Relaxed structures: P42/mnm RuO2(110) on Fm-3m HfN(100)

1 cell of RuO2(110) on 2 of HfN(100), with [001] along [011]; the film is strained by +2.6% and +1.0% in the plane and −0.8% along its normal. The learned potential PET-MAD placed the film on the substrate, for up to three pairs of terminations. DFT then relaxed up to 6 Å on each side of the interface, with the rest of the substrate held and the rest of the film rigid, and the same atoms of each slab alone.

The interface (12 Hf, 12 N, 16 O and 8 Ru atoms), relaxed in r2SCAN+rVV10:
48
Lattice="3.192 0 0 0 6.3839 0 0 0 38.4" pbc="T T F"
N 0.007 0 6.733
N 0.007 3.192 6.733
Hf 1.601 1.596 6.935
Hf 1.601 4.788 6.935
N 1.6 1.595 9.072
Hf 0.002 3.191 9.094
N 1.6 4.787 9.072
Hf 0.002 6.383 9.094
N 0 0 11.346
Hf 1.596 1.596 11.346
N 0 3.192 11.346
Hf 1.596 4.788 11.346
Hf 3.191 0.012 13.588
N 1.595 1.603 13.624
Hf 3.191 3.199 13.611
N 1.595 4.8 13.605
N 3.191 0.022 15.849
Hf 1.595 1.589 15.946
Hf 1.595 4.831 15.926
N 3.191 3.198 15.954
N 1.595 4.846 17.97
N 1.595 1.654 18.071
Hf 3.19 3.203 18.367
Hf 3.191 6.368 18.827
O 3.19 4.517 19.941
O 1.595 0.165 20.431
Ru 0 1.534 20.986
O 1.595 2.652 21.147
Ru 1.594 4.558 21.204
O 3.19 4.579 22.358
O 3.188 1.096 23.016
Ru 1.593 1.148 24.201
O 1.593 3.119 24.187
Ru 3.189 4.368 24.255
O 1.593 5.593 24.287
O 3.189 1.158 25.437
O 3.189 4.348 26.16
Ru 3.189 1.158 27.377
O 1.592 2.381 27.365
Ru 1.593 4.349 27.355
O 1.593 6.316 27.363
O 3.188 4.35 28.547
O 3.187 1.159 29.307
Ru 3.186 4.353 30.412
Ru 1.587 1.159 30.581
O 1.589 3.152 30.553
O 1.59 5.555 30.553
O 3.182 1.16 31.637

The strained slab of P42/mnm RuO2(110) alone (16 O and 8 Ru atoms), relaxed in r2SCAN+rVV10:
24
Lattice="3.192 0 0 0 6.3839 0 0 0 25.6" pbc="T T F"
O 3.19 4.432 6.976
Ru 1.594 4.432 8.019
O 1.593 0.034 8.08
O 1.593 2.447 8.081
Ru 3.189 1.24 8.212
O 3.19 4.432 9.315
O 3.189 1.241 10.063
Ru 1.593 1.239 11.249
O 1.593 3.201 11.23
Ru 3.189 4.431 11.222
O 1.593 5.66 11.231
O 3.19 1.24 12.44
O 3.189 4.431 13.162
O 1.594 0.015 14.366
Ru 3.189 1.241 14.38
O 1.593 2.463 14.368
Ru 1.593 4.431 14.358
O 3.189 4.432 15.55
O 3.188 1.241 16.31
Ru 3.187 4.435 17.415
Ru 1.588 1.242 17.584
O 1.589 3.234 17.556
O 1.591 5.637 17.556
O 3.182 1.243 18.639
